Relaxed surfaces of Cu2GeZnS4 (I-4)

Miller indices refer to the conventional cell with roughly a = 5.4 Å, c = 10.6 Å. A slab's termination, or an adsorbate's site, needn't be the most stable one. Unless it was free, the lattice is the bulk crystal's, which may come from another functional.

A (100) slab with H added as an adsorbate (6 Cu, 3 Ge, 1 H, 12 S and 3 Zn atoms, net moment 1 μB), relaxed in r2SCAN with the first 14 atoms held:
25
Lattice="5.3067 0 0 0 10.5266 0 0 0 22.0982" pbc="T T F"
S 1.579 1.382 5.686
S 3.801 9.134 5.673
Ge 2.691 10.472 6.914
Zn 0.231 1.993 7.273
Cu 5.04 8.425 7.294
Cu 2.685 5.232 8.017
S 4.147 6.693 8.429
S 1.369 9.317 8.423
S 3.849 1.259 8.478
S 1.151 3.865 8.457
Cu 0 0.047 9.799
Cu 2.653 2.736 9.799
Ge 0 5.289 9.799
Zn 2.653 7.998 9.799
S 1.447 1.284 11.068
S 4.028 3.975 11.099
S 1.325 6.551 11.142
S 4.035 9.264 11.157
Cu 2.097 4.579 12.054
Cu 0.496 8.389 12.187
Ge 2.811 0.167 12.536
Zn 0.225 2.684 12.513
H 1.231 3.844 13.192
S 4.035 1.468 13.762
S 1.575 9.358 13.768

A (100) slab with H added as an adsorbate (6 Cu, 3 Ge, 1 H, 12 S and 3 Zn atoms, net moment 1 μB), relaxed in r2SCAN with the first 14 atoms held:
25
Lattice="5.3067 0 0 0 10.5266 0 0 0 22.0982" pbc="T T F"
S 1.579 1.382 5.686
S 3.801 9.134 5.673
Ge 2.691 10.472 6.914
Zn 0.231 1.993 7.273
Cu 5.04 8.425 7.294
Cu 2.685 5.232 8.017
S 4.147 6.693 8.429
S 1.369 9.317 8.423
S 3.849 1.259 8.478
S 1.151 3.865 8.457
Cu 0 0.047 9.799
Cu 2.653 2.736 9.799
Ge 0 5.289 9.799
Zn 2.653 7.998 9.799
S 1.367 1.329 11.094
S 3.976 4.054 11.137
S 1.292 6.612 11.114
S 3.929 9.341 11.163
Cu 3.254 6.04 12.035
Zn 4.883 2.135 12.184
Cu 5.117 7.903 12.473
Ge 2.48 10.477 12.604
H 4.083 6.815 13.118
S 1.19 9.172 13.702
S 3.635 1.346 13.825

A (100) slab with H added as an adsorbate (6 Cu, 3 Ge, 1 H, 12 S and 3 Zn atoms, net moment 1 μB), relaxed in r2SCAN with the first 14 atoms held:
25
Lattice="5.3067 0 0 0 10.5266 0 0 0 22.0982" pbc="T T F"
S 1.579 1.382 5.686
S 3.801 9.134 5.673
Ge 2.691 10.472 6.914
Zn 0.231 1.993 7.273
Cu 5.04 8.425 7.294
Cu 2.685 5.232 8.017
S 4.147 6.693 8.429
S 1.369 9.317 8.423
S 3.849 1.259 8.478
S 1.151 3.865 8.457
Cu 0 0.047 9.799
Cu 2.653 2.736 9.799
Ge 0 5.289 9.799
Zn 2.653 7.998 9.799
S 1.431 1.271 11.2
S 4.046 3.757 11.254
S 1.349 6.804 11.29
S 3.956 9.322 11.254
Cu 2.713 5.289 11.761
Cu 0.286 8.401 12.334
Zn 5.042 2.108 12.392
Ge 2.692 0.043 12.625
S 1.435 9.225 14.018
S 3.888 1.199 14.058
H 0.639 10.265 14.39

A (100) slab with H added as an adsorbate (6 Cu, 3 Ge, 1 H, 12 S and 3 Zn atoms, net moment 1 μB), relaxed in r2SCAN with the first 14 atoms held:
25
Lattice="5.3067 0 0 0 10.5266 0 0 0 22.0982" pbc="T T F"
S 1.579 1.382 5.686
S 3.801 9.134 5.673
Ge 2.691 10.472 6.914
Zn 0.231 1.993 7.273
Cu 5.04 8.425 7.294
Cu 2.685 5.232 8.017
S 4.147 6.693 8.429
S 1.369 9.317 8.423
S 3.849 1.259 8.478
S 1.151 3.865 8.457
Cu 0 0.047 9.799
Cu 2.653 2.736 9.799
Ge 0 5.289 9.799
Zn 2.653 7.998 9.799
S 1.433 1.291 11.103
S 4.019 3.989 11.121
S 1.28 6.583 11.155
S 3.949 9.313 11.158
Cu 0.329 8.33 12.15
Zn 5.014 2.131 12.225
Cu 2.624 5.177 12.38
Ge 2.612 10.502 12.654
H 2.023 5.49 13.71
S 1.457 9.133 13.828
S 3.756 1.389 13.858

A (100) slab (6 Cu, 3 Ge, 12 S and 3 Zn atoms), relaxed in r2SCAN with the first 14 atoms held:
24
Lattice="5.3067 0 0 0 10.5266 0 0 0 22.0982" pbc="T T F"
S 1.579 1.382 5.686
S 3.801 9.134 5.673
Ge 2.691 10.472 6.914
Zn 0.231 1.993 7.273
Cu 5.04 8.425 7.294
Cu 2.685 5.232 8.017
S 4.147 6.693 8.429
S 1.369 9.317 8.423
S 3.849 1.259 8.478
S 1.151 3.865 8.457
Cu 0 0.047 9.799
Cu 2.653 2.736 9.799
Ge 0 5.289 9.799
Zn 2.653 7.998 9.799
S 1.461 1.257 11.119
S 4.158 3.863 11.14
S 1.162 6.69 11.169
S 3.939 9.315 11.175
Cu 2.621 5.226 11.578
Zn 5.078 1.987 12.324
Cu 0.269 8.42 12.302
Ge 2.617 10.469 12.684
S 3.73 1.379 13.912
S 1.503 9.135 13.925

A (100) slab (6 Cu, 3 Ge, 12 S and 3 Zn atoms), relaxed in HSE06+D4 with the first 14 atoms held:
24
Lattice="5.3067 0 0 0 10.5266 0 0 0 22.0982" pbc="T T F"
S 1.579 1.382 5.686
S 3.801 9.134 5.673
Ge 2.691 10.472 6.914
Zn 0.231 1.993 7.273
Cu 5.04 8.425 7.294
Cu 2.685 5.232 8.017
S 4.147 6.693 8.429
S 1.369 9.317 8.423
S 3.849 1.259 8.478
S 1.151 3.865 8.457
Cu 0 0.047 9.799
Cu 2.653 2.736 9.799
Ge 0 5.289 9.799
Zn 2.653 7.998 9.799
S 1.475 1.251 11.12
S 4.182 3.893 11.136
S 1.155 6.678 11.134
S 3.918 9.321 11.169
Cu 2.638 5.25 11.65
Zn 5.099 1.99 12.323
Cu 0.237 8.418 12.314
Ge 2.616 10.471 12.655
S 3.71 1.394 13.88
S 1.52 9.147 13.91

A (100) slab with H added as an adsorbate (6 Cu, 3 Ge, 1 H, 12 S and 3 Zn atoms, net moment 1 μB), relaxed in HSE06+D4 with the first 14 atoms held:
25
Lattice="5.3067 0 0 0 10.5266 0 0 0 22.0982" pbc="T T F"
S 1.579 1.382 5.686
S 3.801 9.134 5.673
Ge 2.691 10.472 6.914
Zn 0.231 1.993 7.273
Cu 5.04 8.425 7.294
Cu 2.685 5.232 8.017
S 4.147 6.693 8.429
S 1.369 9.317 8.423
S 3.849 1.259 8.478
S 1.151 3.865 8.457
Cu 0 0.047 9.799
Cu 2.653 2.736 9.799
Ge 0 5.289 9.799
Zn 2.653 7.998 9.799
S 1.455 1.291 11.081
S 4.063 3.985 11.103
S 1.323 6.538 11.121
S 4.012 9.255 11.175
Cu 2.136 4.606 12.099
Cu 0.476 8.368 12.197
Ge 2.828 0.201 12.473
Zn 0.243 2.701 12.526
H 1.259 3.835 13.228
S 1.527 9.413 13.73
S 4.084 1.401 13.756
